Relaxed crystal structures

MgPtAl (P63/mmc), relaxed in r2SCAN:
{"group": "P6_3/mmc", "cell": {"a": 4.39, "c": 5.722}, "sites": [["Mg", "2a", 0, 0, 0], ["Pt", "2c", "1/3", "2/3", 0.25], ["Al", "2d", "1/3", "2/3", 0.75]]}

AcPtBi (P63/mmc), relaxed in r2SCAN:
{"group": "P6_3/mmc", "cell": {"a": 4.774, "c": 8.723}, "sites": [["Ac", "2a", 0, 0, 0], ["Pt", "2c", "1/3", "2/3", 0.25], ["Bi", "2d", "1/3", "2/3", 0.75]]}

RbKPt (P63/mmc), relaxed in r2SCAN:
{"group": "P6_3/mmc", "cell": {"a": 5.46, "c": 7.331}, "sites": [["Rb", "2a", 0, 0, 0], ["Pt", "2c", "1/3", "2/3", 0.25], ["K", "2d", "1/3", "2/3", 0.75]]}

TiPtGa (P63/mmc), relaxed in r2SCAN:
{"group": "P6_3/mmc", "cell": {"a": 4.37, "c": 5.546}, "sites": [["Ti", "2a", 0, 0, 0], ["Pt", "2c", "1/3", "2/3", 0.25], ["Ga", "2d", "1/3", "2/3", 0.75]]}

AcPtPb (P63/mmc), relaxed in r2SCAN:
{"group": "P6_3/mmc", "cell": {"a": 4.785, "c": 8.627}, "sites": [["Ac", "2a", 0, 0, 0], ["Pt", "2c", "1/3", "2/3", 0.25], ["Pb", "2d", "1/3", "2/3", 0.75]]}

LaPtSb (P63/mmc), relaxed in r2SCAN:
{"group": "P6_3/mmc", "cell": {"a": 4.585, "c": 8.427}, "sites": [["La", "2a", 0, 0, 0], ["Pt", "2c", "1/3", "2/3", 0.25], ["Sb", "2d", "1/3", "2/3", 0.75]]}

MgPtGa (P63/mmc), relaxed in r2SCAN:
{"group": "P6_3/mmc", "cell": {"a": 4.37, "c": 5.853}, "sites": [["Mg", "2a", 0, 0, 0], ["Pt", "2c", "1/3", "2/3", 0.25], ["Ga", "2d", "1/3", "2/3", 0.75]]}

LiPtSn (P63/mmc), relaxed in r2SCAN:
{"group": "P6_3/mmc", "cell": {"a": 4.607, "c": 5.676}, "sites": [["Li", "2a", 0, 0, 0], ["Pt", "2c", "1/3", "2/3", 0.25], ["Sn", "2d", "1/3", "2/3", 0.75]]}

LiPtSb (P63/mmc), relaxed in r2SCAN:
{"group": "P6_3/mmc", "cell": {"a": 4.608, "c": 5.772}, "sites": [["Li", "2a", 0, 0, 0], ["Pt", "2c", "1/3", "2/3", 0.25], ["Sb", "2d", "1/3", "2/3", 0.75]]}

LiPtSb (P63/mmc), relaxed in LDA:
{"group": "P6_3/mmc", "cell": {"a": 4.555, "c": 5.661}, "sites": [["Li", "2a", 0, 0, 0], ["Pt", "2c", "1/3", "2/3", 0.25], ["Sb", "2d", "1/3", "2/3", 0.75]]}

LiPtSb (P42/mmc), relaxed in r2SCAN:
{"group": "P4_2/mmc", "cell": {"a": 4.243, "c": 6.54}, "sites": [["Li", "2e", 0, 0, 0.25], ["Pt", "2c", 0, 0.5, 0], ["Sb", "2f", 0.5, 0.5, 0.25]]}

NaPtBi (P63/mmc), relaxed in LDA:
{"group": "P6_3/mmc", "cell": {"a": 4.805, "c": 6.031}, "sites": [["Na", "2a", 0, 0, 0], ["Pt", "2c", "1/3", "2/3", 0.25], ["Bi", "2d", "1/3", "2/3", 0.75]]}

MgPtIn (P63/mmc), relaxed in r2SCAN:
{"group": "P6_3/mmc", "cell": {"a": 4.648, "c": 5.905}, "sites": [["Mg", "2a", 0, 0, 0], ["Pt", "2c", "1/3", "2/3", 0.25], ["In", "2d", "1/3", "2/3", 0.75]]}

AcPtBi (F-43m), relaxed in r2SCAN:
{"group": "F-43m", "cell": {"a": 7.123}, "sites": [["Ac", "4a", 0, 0, 0], ["Pt", "4c", 0.25, 0.25, 0.25], ["Bi", "4b", 0.5, 0.5, 0.5]]}

AcPtBi (Pnma), relaxed in r2SCAN:
{"group": "Pnma", "cell": {"a": 8.726, "b": 4.777, "c": 8.261}, "sites": [["Ac", "4c", 0.004, 0.25, 0.2359], ["Pt", "4c", 0.2413, 0.25, 0.9176], ["Bi", "4c", 0.2328, 0.25, 0.5833]]}
